Relaxed structures from a DFT study of these cases:
- bis(ethylcyclopentadienyl)ruthenium adsorbed on a full inhibitor layer of butanethiol (bound by BuSH + OH* → C4H9S* + H2O; 5.7 per nm²) on wurtzite CoO(0001) with 5.7 bridging OH per nm² (a model of cobalt's native oxide)
- the reaction Ru(EtCp)2 → C14H17Ru* + H* (by C-H scission; Ru(EtCp)2 = bis(ethylcyclopentadienyl)ruthenium) at a full inhibitor layer of butanethiol (bound by BuSH + OH* → C4H9S* + H2O; 5.7 per nm²) on wurtzite CoO(0001) with 5.7 bridging OH per nm² (a model of cobalt's native oxide)
- the reaction [C4H9S]* + Ru(EtCp)2 → EtCp* + [C4H9S]Ru(EtCp) (Ru(EtCp)2 = bis(ethylcyclopentadienyl)ruthenium) at a full inhibitor layer of butanethiol (bound by BuSH + OH* → C4H9S* + H2O; 5.7 per nm²) on wurtzite CoO(0001) with 5.7 bridging OH per nm² (a model of cobalt's native oxide)
- bis(ethylcyclopentadienyl)ruthenium adsorbed on a full inhibitor layer of butanethiol (bound by BuSH + OH* → C4H9S* + H2O; 5.7 per nm²), less one molecule per cell, on wurtzite CoO(0001) with 5.7 bridging OH per nm² (a model of cobalt's native oxide)
- the reaction Ru(EtCp)2 → C14H17Ru* + H* (by C-H scission; Ru(EtCp)2 = bis(ethylcyclopentadienyl)ruthenium) at a full inhibitor layer of butanethiol (bound by BuSH + OH* → C4H9S* + H2O; 5.7 per nm²), less one molecule per cell, on wurtzite CoO(0001) with 5.7 bridging OH per nm² (a model of cobalt's native oxide)
- the reaction O-H* + Ru(EtCp)2 → O-Ru(EtCp)* + EtCpH (Ru(EtCp)2 = bis(ethylcyclopentadienyl)ruthenium) at a full inhibitor layer of butanethiol (bound by BuSH + OH* → C4H9S* + H2O; 5.7 per nm²), less one molecule per cell, on wurtzite CoO(0001) with 5.7 bridging OH per nm² (a model of cobalt's native oxide)
- the reaction [C4H9S]* + Ru(EtCp)2 → EtCp* + [C4H9S]Ru(EtCp) (Ru(EtCp)2 = bis(ethylcyclopentadienyl)ruthenium) at a full inhibitor layer of butanethiol (bound by BuSH + OH* → C4H9S* + H2O; 5.7 per nm²), less one molecule per cell, on wurtzite CoO(0001) with 5.7 bridging OH per nm² (a model of cobalt's native oxide)

They can include metastable forms and reference structures, such as a clean host or a free molecule. Learned potentials proposed many of the starting structures, and made any amorphous part.

A slab (C46Co48H98O48RuS8), relaxed in r2SCAN+rVV10 with the first 40 atoms held:
249
Lattice="12.7368 0 0 -6.3684 11.0304 0 0 0 35" pbc="T T F"
H 1.754 0.906 6
H 8.122 0.905 6.001
H 0.161 3.662 6
H 6.529 3.664 6.001
H -1.429 6.42 6.001
H 4.937 6.42 6
H -3.023 9.176 6.001
H 3.343 9.177 6.001
O 1.616 0.841 6.953
O 7.983 0.842 6.953
O 4.662 0.851 7.036
O 11.029 0.853 7.035
O 0.023 3.599 6.952
O 3.07 3.609 7.035
O 6.391 3.6 6.953
O 9.437 3.61 7.036
O -1.568 6.356 6.953
O 1.477 6.366 7.035
O 4.799 6.357 6.953
O 7.845 6.368 7.035
O -3.161 9.113 6.953
O -0.115 9.124 7.035
O 3.206 9.114 6.953
O 6.253 9.125 7.036
Co -0.131 1.685 7.573
Co 6.237 1.686 7.574
Co -1.722 4.443 7.574
Co 4.645 4.444 7.574
Co -3.314 7.199 7.574
Co 3.053 7.201 7.574
Co -4.906 9.958 7.574
Co 1.461 9.959 7.574
Co 3.227 1.888 7.74
Co 9.595 1.89 7.74
Co 1.635 4.645 7.739
Co 8.002 4.647 7.74
Co 0.044 7.403 7.741
Co 6.411 7.405 7.739
Co -1.549 10.16 7.74
Co 4.818 10.162 7.739
O -0.094 1.847 9.528
O 6.269 1.847 9.526
O -1.64 4.591 9.545
O 4.724 4.586 9.547
O -3.235 7.349 9.546
O 3.133 7.343 9.548
O -4.75 10.135 9.524
O 1.619 10.129 9.522
O 3.146 1.807 9.689
O 9.517 1.808 9.686
O 1.619 4.585 9.671
O 7.981 4.586 9.669
O -0.134 7.337 9.659
O 6.227 7.338 9.656
O -1.661 10.086 9.685
O 4.707 10.089 9.683
Co 1.487 0.933 10.211
Co 7.855 0.931 10.193
Co -0.039 3.688 10.18
Co 6.325 3.685 10.182
Co 1.512 6.459 10.218
Co 7.879 6.464 10.203
Co 0.007 9.214 10.184
Co 6.376 9.215 10.18
Co 4.743 0.899 10.347
Co 11.115 0.901 10.347
Co 9.554 3.65 10.342
Co -1.707 6.392 10.316
Co 4.661 6.386 10.318
Co -3.25 9.149 10.32
Co 3.122 9.144 10.314
Co 3.186 3.645 10.356
O 1.366 1.007 12.149
O 7.738 0.999 12.127
O 6.524 3.748 12.098
O 0.16 3.764 12.096
O 1.331 6.547 12.145
O 7.697 6.545 12.127
O 0.131 9.302 12.096
O 6.498 9.301 12.092
O 4.699 0.825 12.313
O 11.067 0.832 12.312
O 3.202 3.58 12.319
O 9.565 3.595 12.303
O -1.691 6.321 12.281
O 4.684 6.301 12.284
O -3.199 9.047 12.296
O 3.178 9.038 12.29
Co 1.679 4.741 12.821
Co 8.035 4.742 12.813
Co -0.214 7.499 12.843
Co 6.155 7.489 12.832
Co -4.7 10.215 12.838
Co 1.681 10.21 12.817
Co 3.032 1.711 12.937
Co 9.392 1.729 12.913
Co 6.212 1.941 12.873
Co -0.166 1.962 12.873
Co 4.868 4.441 12.94
Co -1.507 4.462 12.919
Co -3.369 7.187 12.92
Co 3.015 7.18 12.924
Co -1.56 9.977 12.909
Co 4.809 9.981 12.909
S 2.707 0.167 14.73
S 9.094 0.186 14.688
S 5.752 3.25 14.71
S -0.654 3.29 14.7
S 2.702 5.666 14.719
S 9.044 5.668 14.708
S -0.699 8.814 14.69
S 5.695 8.807 14.672
H 0.467 0.387 15.63
H 6.852 0.465 15.581
H 0.453 5.974 15.556
H 6.809 5.959 15.589
H 3.62 2.816 15.737
H 9.928 2.87 15.676
H -2.853 8.37 15.657
H 3.586 8.459 15.77
C 1.445 0.771 15.932
H 1.415 1.861 15.868
C 1.439 6.302 15.897
C 7.801 6.27 15.926
H 1.462 7.393 15.863
H 7.831 7.362 15.934
C 7.854 0.686 15.956
C 10.954 2.741 16.027
C -1.827 8.25 16.012
H 7.936 1.767 16.094
C 4.655 2.716 16.072
C 4.625 8.272 16.051
H 11.128 1.673 16.181
H -1.644 7.183 16.163
H 4.757 7.194 16.17
H 4.851 1.657 16.257
H -1.81 4.58 17.118
H 4.677 4.606 17.06
H 1.636 9.894 17.059
H -1.878 10.087 17.103
H 4.772 10.086 17.178
C 1.77 10.968 17.242
C 1.788 0.326 17.343
C -1.548 3.532 17.3
C 4.899 3.561 17.308
H 8.031 4.612 17.263
H 1.651 4.706 17.317
C 8.108 5.705 17.301
C 1.717 5.801 17.301
C -1.608 9.041 17.288
C 4.987 9.02 17.321
H -4.604 10.262 17.397
H 9.192 0.075 17.51
H 6.067 8.946 17.492
H -0.545 9.032 17.547
H 2.815 0.628 17.579
H -0.481 3.518 17.55
H 5.961 3.52 17.581
H 9.147 5.934 17.563
H 2.745 6.056 17.581
H -0.275 6.105 18.043
H 6.15 5.975 18.145
H 6.214 0.231 18.176
H -0.186 0.591 18.151
H 2.998 3.078 18.19
H 9.313 3.07 18.249
H 0.778 7.492 18.23
H -3.483 8.486 18.187
H 0.83 2.013 18.262
C 0.745 6.399 18.312
C 7.272 0.37 18.418
C 0.834 0.922 18.372
C 7.182 6.255 18.378
H 7.214 7.35 18.355
H 3.162 8.631 18.393
C 10.383 2.993 18.477
C 4.05 3.125 18.496
C -2.42 8.493 18.456
C 4.239 8.493 18.54
H 7.408 1.444 18.595
H 10.592 1.922 18.601
H -2.144 7.446 18.628
H 4.401 7.412 18.621
H 4.33 2.104 18.786
H 3.929 5.082 19.409
H 1.184 9.537 19.489
H -2.175 4.807 19.65
H -2.451 10.346 19.575
C 4.202 4.061 19.687
C 1.043 5.99 19.747
C -2.211 9.292 19.735
C 1.27 10.614 19.67
C 1.2 0.562 19.805
C -2.038 3.729 19.77
H 7.577 4.678 19.817
H 1.08 4.902 19.846
C 7.551 5.77 19.771
C 4.683 9.166 19.83
H 4.587 10.254 19.762
H -5.104 10.51 19.935
H 5.233 4.074 20.046
H 5.733 8.945 20.041
H 2.306 10.812 19.958
H 2.171 0.986 20.077
H -1 3.561 20.069
H 8.541 6.135 20.06
H 2.011 6.38 20.072
H -1.172 9.235 20.066
H 0.282 6.364 20.436
H 0.458 0.94 20.513
H 3.569 3.761 20.524
H 6.833 6.114 20.52
H -2.844 8.929 20.549
H 0.642 10.861 20.526
H 10.057 3.404 20.591
H 4.091 8.831 20.684
H 7.611 2.231 20.841
H 5.172 1.069 20.956
C 6.877 2.368 21.622
C 5.591 1.747 21.684
H 9.854 1.364 22.007
H 4.342 10.884 22.315
H 8.15 4.986 22.442
H 2.08 10 22.385
C 10.547 0.866 22.69
H 11.503 1.39 22.653
H 9.126 3.567 22.741
C 7.037 3.21 22.771
C 4.945 2.2 22.873
C 8.216 4.084 23.063
H 3.959 1.917 23.207
H -0.349 9.336 23.331
C 1.638 10.368 23.298
Ru 6.772 1.132 23.406
C 5.833 3.097 23.541
C 0.347 10.016 23.798
C 9.987 0.848 24.108
C 8.613 0.263 24.208
H 9.969 1.863 24.515
H 5.632 3.602 24.474
C 8.342 4.486 24.526
H 9.252 5.064 24.694
H 10.664 0.276 24.755
H 7.498 5.102 24.842
C 0.144 10.719 25.023
H 8.369 3.604 25.169
C 7.679 0.475 25.273
H -0.733 10.666 25.649
H 7.838 1.118 26.127

A slab (C46Co48H98O48RuS8), relaxed in r2SCAN+rVV10 with the first 40 atoms held:
249
Lattice="12.7368 0 0 -6.3684 11.0304 0 0 0 35" pbc="T T F"
H 1.754 0.906 6
H 8.122 0.905 6.001
H 0.161 3.662 6
H 6.529 3.664 6.001
H -1.429 6.42 6.001
H 4.937 6.42 6
H -3.023 9.176 6.001
H 3.343 9.177 6.001
O 1.616 0.841 6.953
O 7.983 0.842 6.953
O 4.662 0.851 7.036
O 11.029 0.853 7.035
O 0.023 3.599 6.952
O 3.07 3.609 7.035
O 6.391 3.6 6.953
O 9.437 3.61 7.036
O -1.568 6.356 6.953
O 1.477 6.366 7.035
O 4.799 6.357 6.953
O 7.845 6.368 7.035
O -3.161 9.113 6.953
O -0.115 9.124 7.035
O 3.206 9.114 6.953
O 6.253 9.125 7.036
Co -0.131 1.685 7.573
Co 6.237 1.686 7.574
Co -1.722 4.443 7.574
Co 4.645 4.444 7.574
Co -3.314 7.199 7.574
Co 3.053 7.201 7.574
Co -4.906 9.958 7.574
Co 1.461 9.959 7.574
Co 3.227 1.888 7.74
Co 9.595 1.89 7.74
Co 1.635 4.645 7.739
Co 8.002 4.647 7.74
Co 0.044 7.403 7.741
Co 6.411 7.405 7.739
Co -1.549 10.16 7.74
Co 4.818 10.162 7.739
O -0.093 1.846 9.528
O 6.272 1.845 9.527
O -1.639 4.588 9.545
O 4.725 4.587 9.547
O -3.233 7.346 9.547
O 3.135 7.345 9.547
O -4.747 10.132 9.524
O 1.622 10.132 9.522
O 3.149 1.806 9.689
O 9.519 1.806 9.687
O 1.618 4.583 9.67
O 7.984 4.585 9.67
O -0.134 7.337 9.658
O 6.23 7.337 9.657
O -1.659 10.086 9.684
O 4.71 10.088 9.684
Co 1.489 0.931 10.208
Co 7.857 0.932 10.2
Co -0.039 3.685 10.183
Co 6.326 3.685 10.181
Co 1.514 6.459 10.209
Co 7.88 6.462 10.206
Co 0.01 9.214 10.181
Co 6.379 9.213 10.182
Co 4.747 0.898 10.349
Co 11.117 0.899 10.347
Co 9.556 3.648 10.344
Co -1.705 6.389 10.315
Co 4.662 6.387 10.319
Co -3.247 9.147 10.319
Co 3.123 9.146 10.316
Co 3.187 3.645 10.353
O 1.37 1.004 12.145
O 7.739 1.005 12.135
O 0.158 3.757 12.099
O 6.521 3.754 12.097
O 1.335 6.544 12.135
O 7.696 6.546 12.131
O 0.138 9.302 12.092
O 6.502 9.301 12.094
O 4.703 0.824 12.315
O 11.071 0.83 12.312
O 3.199 3.583 12.316
O 9.569 3.59 12.305
O -1.682 6.315 12.28
O 4.682 6.309 12.285
O -3.19 9.043 12.295
O 3.179 9.044 12.291
Co 1.674 4.741 12.819
Co 8.037 4.74 12.808
Co -0.206 7.495 12.837
Co 6.155 7.494 12.838
Co -4.692 10.212 12.832
Co 1.681 10.216 12.823
Co 3.034 1.714 12.932
Co 9.4 1.725 12.921
Co 6.21 1.95 12.875
Co -0.16 1.956 12.878
Co 4.863 4.449 12.936
Co -1.505 4.456 12.928
Co -3.361 7.181 12.914
Co 3.01 7.187 12.923
Co -1.55 9.974 12.911
Co 4.814 9.981 12.91
S 2.716 0.164 14.718
S 9.09 0.181 14.702
S -0.647 3.278 14.709
S 5.736 3.264 14.71
S 2.697 5.669 14.713
S 9.055 5.657 14.699
S -0.675 8.804 14.686
S 5.686 8.811 14.683
H 6.815 6.014 15.545
H 0.472 0.44 15.596
H 6.839 0.473 15.564
H 0.465 5.99 15.594
H 3.597 2.882 15.734
H 9.939 2.893 15.71
H -2.826 8.398 15.67
H 3.551 8.444 15.719
C 1.463 0.748 15.938
C 7.834 0.73 15.935
C 1.462 6.279 15.935
C 7.812 6.283 15.903
H 7.88 7.373 15.926
H 1.493 1.84 15.95
H 7.898 1.817 16.015
C 10.967 2.736 16.047
H 1.511 7.37 15.953
C -1.8 8.225 16.003
C 4.582 8.267 16.032
C 4.627 2.712 16.054
H -1.655 7.147 16.107
H 4.771 1.635 16.179
H 11.118 1.663 16.187
H 4.719 7.189 16.154
H -1.713 4.57 17.147
H 1.623 10.007 17.15
H 4.737 4.535 17.163
H 7.93 4.607 17.232
H -1.756 10.013 17.174
H 4.678 10.08 17.162
C 8.107 0.061 17.267
C 1.764 0.18 17.312
C -1.498 3.509 17.324
C 4.919 3.468 17.337
H 1.645 4.607 17.261
C 1.756 5.697 17.305
C 8.072 5.693 17.275
C -1.532 8.949 17.308
C 4.892 9.016 17.315
H -4.691 10.118 17.277
H 9.12 5.859 17.55
H 5.963 8.943 17.532
H 9.152 0.233 17.55
H 2.805 0.4 17.576
H -0.433 3.444 17.571
H 5.98 3.369 17.592
H 2.803 5.891 17.566
H -0.467 8.881 17.555
H 6.154 0.373 18.123
H -0.196 0.488 18.144
H 6.122 6.084 18.091
H 3.005 3.085 18.239
H -0.193 6.029 18.15
H -3.425 8.484 18.217
H 9.346 3.109 18.27
C 7.167 6.299 18.34
H 7.268 7.39 18.319
H 3.024 8.618 18.307
C 7.201 0.557 18.387
C 0.842 0.741 18.388
H 0.9 1.836 18.377
C 0.849 6.269 18.388
H 0.922 7.363 18.376
H 7.305 1.646 18.482
C 4.064 2.987 18.504
C 10.413 3.003 18.502
H -2.167 7.308 18.544
C -2.361 8.384 18.456
C 4.094 8.49 18.503
H 10.592 1.929 18.635
H 4.259 7.41 18.598
H 4.241 1.916 18.664
H 4.288 4.832 19.619
H 1.103 9.832 19.628
H -2.123 4.82 19.669
C 7.487 5.789 19.737
H -2.185 10.147 19.704
H 4.384 10.263 19.719
C 1.167 10.921 19.713
C 1.194 0.228 19.777
C -1.992 3.741 19.792
C 4.355 3.754 19.787
H 1.201 4.659 19.798
H 7.437 4.698 19.777
C 1.202 5.752 19.775
C -2.056 9.064 19.781
C 4.474 9.176 19.807
H -5.16 10.165 19.799
H 8.558 0.132 20.016
H 8.495 6.081 20.04
H 2.186 0.572 20.08
H -0.951 3.568 20.077
H 2.2 6.085 20.071
H -1.021 8.878 20.079
H 5.51 8.956 20.074
H 5.359 3.533 20.157
H 6.869 0.212 20.515
H 0.479 0.568 20.529
H 0.492 6.101 20.529
H 6.787 6.183 20.477
H 10.112 3.422 20.622
H 3.65 3.499 20.582
H -2.707 8.711 20.584
H 3.837 8.855 20.634
H 7.705 2.513 20.856
H 4.325 1.16 21.069
C 7.713 2.606 21.932
C 4.464 1.001 22.127
H -0.755 10.115 22.197
H 6.569 4.498 22.292
H 8.863 0.797 22.585
C 7.113 3.656 22.691
C -1.215 10.934 22.727
C 8.323 1.696 22.849
H 3.45 2.774 23.05
Ru 6.18 1.762 23.23
C 4.005 1.856 23.174
H 0.007 8.554 23.859
C 5.13 0.069 24.149
C 7.357 3.391 24.073
C 8.111 2.178 24.182
H 1.198 9.812 24.182
C 4.418 1.284 24.417
C 0.392 9.226 24.628
H 7.024 4.004 24.897
C -0.704 10.139 25.165
H 8.657 0.484 25.336
C 8.657 1.573 25.437
H 4.221 1.692 25.398
H 0.811 8.609 25.424
H 9.71 1.866 25.539
H -1.533 9.525 25.537
H -0.334 10.7 26.027
H 6.836 1.766 26.59
C 7.901 1.98 26.696
H 8.006 3.048 26.894
H 8.277 1.444 27.568

A slab (C46Co48H98O48RuS8), relaxed in r2SCAN+rVV10 with the first 40 atoms held:
249
Lattice="12.7368 0 0 -6.3684 11.0304 0 0 0 35" pbc="T T F"
H 1.754 0.906 6
H 8.122 0.905 6.001
H 0.161 3.662 6
H 6.529 3.664 6.001
H -1.429 6.42 6.001
H 4.937 6.42 6
H -3.023 9.176 6.001
H 3.343 9.177 6.001
O 1.616 0.841 6.953
O 7.983 0.842 6.953
O 4.662 0.851 7.036
O 11.029 0.853 7.035
O 0.023 3.599 6.952
O 3.07 3.609 7.035
O 6.391 3.6 6.953
O 9.437 3.61 7.036
O -1.568 6.356 6.953
O 1.477 6.366 7.035
O 4.799 6.357 6.953
O 7.845 6.368 7.035
O -3.161 9.113 6.953
O -0.115 9.124 7.035
O 3.206 9.114 6.953
O 6.253 9.125 7.036
Co -0.131 1.685 7.573
Co 6.237 1.686 7.574
Co -1.722 4.443 7.574
Co 4.645 4.444 7.574
Co -3.314 7.199 7.574
Co 3.053 7.201 7.574
Co -4.906 9.958 7.574
Co 1.461 9.959 7.574
Co 3.227 1.888 7.74
Co 9.595 1.89 7.74
Co 1.635 4.645 7.739
Co 8.002 4.647 7.74
Co 0.044 7.403 7.741
Co 6.411 7.405 7.739
Co -1.549 10.16 7.74
Co 4.818 10.162 7.739
O -0.093 1.847 9.528
O 6.27 1.847 9.526
O -1.639 4.591 9.545
O 4.724 4.586 9.547
O -3.234 7.348 9.547
O 3.133 7.343 9.548
O -4.75 10.134 9.524
O 1.619 10.129 9.522
O 3.146 1.807 9.689
O 9.518 1.808 9.686
O 1.62 4.586 9.671
O 7.982 4.586 9.669
O -0.132 7.337 9.659
O 6.229 7.338 9.657
O -1.66 10.087 9.685
O 4.707 10.088 9.683
Co 1.488 0.932 10.21
Co 7.856 0.931 10.194
Co -0.038 3.687 10.181
Co 6.326 3.686 10.182
Co 1.514 6.459 10.219
Co 7.88 6.463 10.205
Co 0.008 9.214 10.185
Co 6.376 9.215 10.181
Co 4.744 0.899 10.346
Co 11.116 0.901 10.345
Co 9.555 3.651 10.342
Co -1.705 6.392 10.314
Co 4.661 6.386 10.317
Co -3.25 9.149 10.319
Co 3.121 9.144 10.315
Co 3.186 3.646 10.356
O 1.369 1.007 12.148
O 7.74 1.004 12.128
O 0.16 3.763 12.097
O 6.524 3.752 12.098
O 1.333 6.548 12.146
O 7.699 6.547 12.129
O 0.134 9.304 12.098
O 6.499 9.302 12.092
O 4.7 0.827 12.312
O 11.067 0.833 12.309
O 3.201 3.582 12.319
O 9.566 3.598 12.302
O -1.688 6.323 12.28
O 4.684 6.304 12.283
O -3.197 9.048 12.295
O 3.177 9.041 12.29
Co 1.678 4.743 12.824
Co 8.036 4.744 12.815
Co -0.212 7.499 12.844
Co 6.155 7.491 12.833
Co -4.699 10.216 12.839
Co 1.683 10.216 12.82
Co 3.034 1.713 12.937
Co 9.394 1.733 12.913
Co 6.212 1.945 12.873
Co -0.165 1.96 12.872
Co 4.866 4.444 12.938
Co -1.507 4.463 12.919
Co -3.365 7.188 12.92
Co 3.016 7.183 12.927
Co -1.559 9.979 12.908
Co 4.809 9.983 12.906
S 2.709 0.169 14.73
S 9.098 0.197 14.692
S -0.65 3.288 14.696
S 5.75 3.256 14.707
S 2.703 5.668 14.723
S 9.05 5.67 14.711
S -0.697 8.816 14.688
S 5.691 8.811 14.67
H 0.471 0.378 15.635
H 6.854 0.451 15.584
H 0.46 5.933 15.589
H 6.812 5.955 15.589
H 3.625 2.813 15.743
H 9.947 2.857 15.702
H -2.843 8.366 15.671
H 1.427 7.393 15.834
H 3.586 8.447 15.774
C 7.851 0.708 15.948
C 1.447 0.773 15.931
H 1.407 1.862 15.857
C 1.44 6.304 15.903
C 7.802 6.282 15.919
H 7.82 7.374 15.905
C 10.978 2.755 16.046
C -1.814 8.26 16.022
H 7.906 1.794 16.054
C 4.662 2.724 16.075
C 4.629 8.285 16.058
H 11.172 1.694 16.228
H -1.619 7.197 16.186
H 4.781 7.212 16.199
H 4.867 1.668 16.267
H -1.8 4.626 17.077
H 4.667 4.621 17.051
H 1.689 9.952 17.101
H -1.875 10.111 17.087
H 4.742 10.124 17.144
C 8.156 0.004 17.254
C 1.799 0.345 17.344
C -1.523 3.588 17.292
C 4.903 3.58 17.305
H 8.049 4.655 17.292
C 8.113 5.75 17.305
C 1.756 5.857 17.318
C -1.593 9.071 17.285
C 4.979 9.067 17.312
H 1.723 4.762 17.373
H -4.582 10.281 17.41
H 9.205 0.182 17.521
H -0.453 3.596 17.532
H 6.061 9.018 17.479
H -0.527 9.078 17.533
H 2.823 0.659 17.574
H 5.967 3.553 17.571
H 9.148 5.998 17.565
H 2.781 6.151 17.571
H 6.147 6.018 18.13
H -0.232 6.139 18.081
H 6.221 0.262 18.177
H -0.173 0.588 18.164
H 0.817 2.029 18.244
H 3.014 3.079 18.202
H 0.793 7.553 18.211
H -3.452 8.514 18.215
H 9.354 3.113 18.266
C 0.785 6.463 18.325
H 7.196 7.409 18.315
C 7.274 0.437 18.418
C 0.842 0.941 18.371
C 7.175 6.314 18.364
H 3.167 8.671 18.404
C 4.066 3.142 18.501
C 10.426 3.081 18.495
C -2.386 8.531 18.47
C 4.247 8.555 18.546
H 7.377 1.519 18.572
H -2.101 7.488 18.649
H 10.669 2.026 18.672
H 4.43 7.48 18.653
H 4.361 2.127 18.796
H 3.924 5.104 19.399
H 1.242 9.637 19.527
H -2.19 4.958 19.571
H -2.417 10.397 19.57
C -2.017 3.893 19.748
C 4.214 4.089 19.683
C -2.165 9.346 19.737
H 4.571 10.352 19.722
C 1.292 10.719 19.687
C 1.226 0.61 19.806
H 7.574 4.775 19.842
C 7.536 5.866 19.772
C 1.112 6.104 19.767
C 4.688 9.268 19.817
H 1.164 5.02 19.901
H 5.247 4.12 20.034
H 5.742 9.071 20.026
H -5.056 10.561 19.952
H 2.321 10.958 19.972
H 2.19 1.056 20.065
H -0.973 3.775 20.051
H 8.519 6.248 20.061
H 2.081 6.515 20.063
H -1.119 9.302 20.05
H 0.482 0.983 20.515
H 3.593 3.787 20.528
H 6.807 6.218 20.505
H 0.358 6.491 20.456
H 0.656 10.963 20.537
H 10.091 3.591 20.587
H -2.78 8.985 20.564
H 4.108 8.943 20.684
H 7.574 2.372 20.831
H 5.179 1.132 21.011
C 6.867 2.468 21.644
C 5.604 1.806 21.739
H 9.886 1.535 21.924
H 10.855 0.092 22.222
H 2.243 10.165 22.313
H 11.544 1.686 22.528
H 8.09 5.11 22.456
C 10.629 1.094 22.593
H 9.113 3.718 22.717
C 7.038 3.298 22.798
C 4.985 2.222 22.955
C 8.198 4.205 23.066
C 1.805 10.499 23.24
H 4.017 1.911 23.312
H -0.125 9.37 23.308
Ru 6.864 1.205 23.414
C 5.866 3.138 23.606
C 0.547 10.079 23.765
C 10.104 1.052 24.024
C 8.761 0.403 24.152
H 10.046 2.066 24.431
H 5.675 3.632 24.545
C 8.348 4.599 24.53
H 10.822 0.514 24.656
H 9.252 5.188 24.684
H 7.501 5.199 24.868
C 0.345 10.749 25.009
C 7.848 0.552 25.245
H 8.4 3.712 25.165
H -0.506 10.635 25.661
H 8.006 1.175 26.113
